Relaxed structures from a DFT study of a 5-layer stack of MoS2 in AbA BaB CbC BcB CbC stacking; sites lettered from the bottom, anions in capitals

They can include metastable forms, forms that only their symmetry keeps from distorting, and reference structures, such as a clean host or a free molecule. Many lattices were held, and may come from another functional.

A free-standing sheet (5 Mo and 10 S atoms), relaxed in r2SCAN+rVV10:
15
Lattice="2.7463 -1.5856 0 2.7463 1.5856 0 0 0 43" pbc="T T F"
S 0 0 7.495
Mo 1.831 0 9.053
S 0 0 10.613
S 1.831 0 13.728
Mo 0 0 15.288
S 1.831 0 16.845
S 3.662 0 19.933
Mo 1.831 0 21.491
S 3.662 0 23.05
S 1.831 0 26.158
Mo 3.662 0 27.717
S 1.831 0 29.276
S 3.662 0 32.392
Mo 1.831 0 33.951
S 3.662 0 35.509

A free-standing sheet (5 Mo and 10 S atoms), relaxed in rev-vdW-DF2:
15
Lattice="2.7394 -1.5816 0 2.7394 1.5816 0 0 0 43" pbc="T T F"
S 0 0 7.574
Mo 1.826 0 9.145
S 0 0 10.718
S 1.826 0 13.758
Mo 0 0 15.331
S 1.826 0 16.902
S 3.653 0 19.917
Mo 1.826 0 21.489
S 3.653 0 23.062
S 1.826 0 26.102
Mo 3.653 0 27.675
S 1.826 0 29.247
S 3.653 0 32.288
Mo 1.826 0 33.861
S 3.653 0 35.432

A free-standing sheet (5 Mo and 10 S atoms), relaxed in optB86b-vdW:
15
Lattice="2.7376 -1.5805 0 2.7376 1.5805 0 0 0 43" pbc="T T F"
S 0 0 7.528
Mo 1.825 0 9.099
S 0 0 10.672
S 1.825 0 13.73
Mo 0 0 15.304
S 1.825 0 16.876
S 3.65 0 19.922
Mo 1.825 0 21.495
S 3.65 0 23.068
S 1.825 0 26.126
Mo 3.65 0 27.699
S 1.825 0 29.272
S 3.65 0 32.33
Mo 1.825 0 33.904
S 3.65 0 35.475

A free-standing sheet (5 Mo and 10 S atoms), relaxed in LDA:
15
Lattice="2.7023 -1.5602 0 2.7023 1.5602 0 0 0 43" pbc="T T F"
S 0 0 7.875
Mo 1.802 0 9.431
S 0 0 10.991
S 1.802 0 13.915
Mo 0 0 15.475
S 1.802 0 17.032
S 3.603 0 19.928
Mo 1.802 0 21.487
S 3.603 0 23.045
S 1.802 0 25.973
Mo 3.603 0 27.532
S 1.802 0 29.091
S 3.603 0 32.016
Mo 1.802 0 33.576
S 3.603 0 35.132
